Relaxed crystal structures

NaMgN (P-421m), relaxed in r2SCAN:
{"group": "P-42_1m", "cell": {"a": 5.423, "c": 5.52}, "sites": [["Na", "4e", 0.1927, 0.6927, 0.4075], ["Mg", "2a", 0, 0, 0], ["Mg", "2c", 0, 0.5, 0.9687], ["N", "4e", 0.2592, 0.7592, 0.829]]}

KMgN (Cmce), relaxed in r2SCAN:
{"group": "Cmce", "cell": {"a": 10.028, "b": 6.822, "c": 6.998}, "sites": [["K", "8d", 0.3255, 0, 0], ["Mg", "8f", 0, 0.1302, 0.1369], ["N", "8f", 0, 0.1702, 0.8458]]}

NaMgN (P213), relaxed in r2SCAN:
{"group": "P2_13", "cell": {"a": 5.555}, "sites": [["Na", "4a", 0.3275, 0.3275, 0.3275], ["Mg", "4a", 0.6544, 0.6544, 0.6544], ["N", "4a", 0.0563, 0.0563, 0.0563]]}

NaMgN (Pbcm), relaxed in r2SCAN:
{"group": "Pbcm", "cell": {"a": 5.521, "b": 5.461, "c": 5.407}, "sites": [["Na", "4d", 0.4116, 0.0973, 0.25], ["Mg", "4c", 0.9757, 0.25, 0], ["N", "4d", 0.8297, 0.988, 0.25]]}

NaLiMg2N2 (P4/nmm), relaxed in r2SCAN:
{"group": "P4/nmm", "origin": 1, "cell": {"a": 3.695, "c": 10.717}, "sites": [["Li", "2a", 0, 0, 0], ["Na", "2c", 0, 0.5, 0.4466], ["Mg", "4f", 0, 0, 0.2335], ["N", "2c", 0, 0.5, 0.1323], ["N", "2c", 0, 0.5, 0.6702]]}

NaLiMg2N2 (P21/m), relaxed in r2SCAN:
{"group": "P2_1/m", "cell": {"a": 5.409, "b": 5.409, "c": 5.33, "beta": 100.65}, "sites": [["Li", "2e", 0.8214, 0.25, 0.4669], ["Na", "2e", 0.3439, 0.25, 0.5554], ["Mg", "4f", 0.7504, 0.0006, 0.9858], ["N", "2e", 0.977, 0.25, 0.8173], ["N", "2e", 0.5395, 0.25, 0.1788]]}
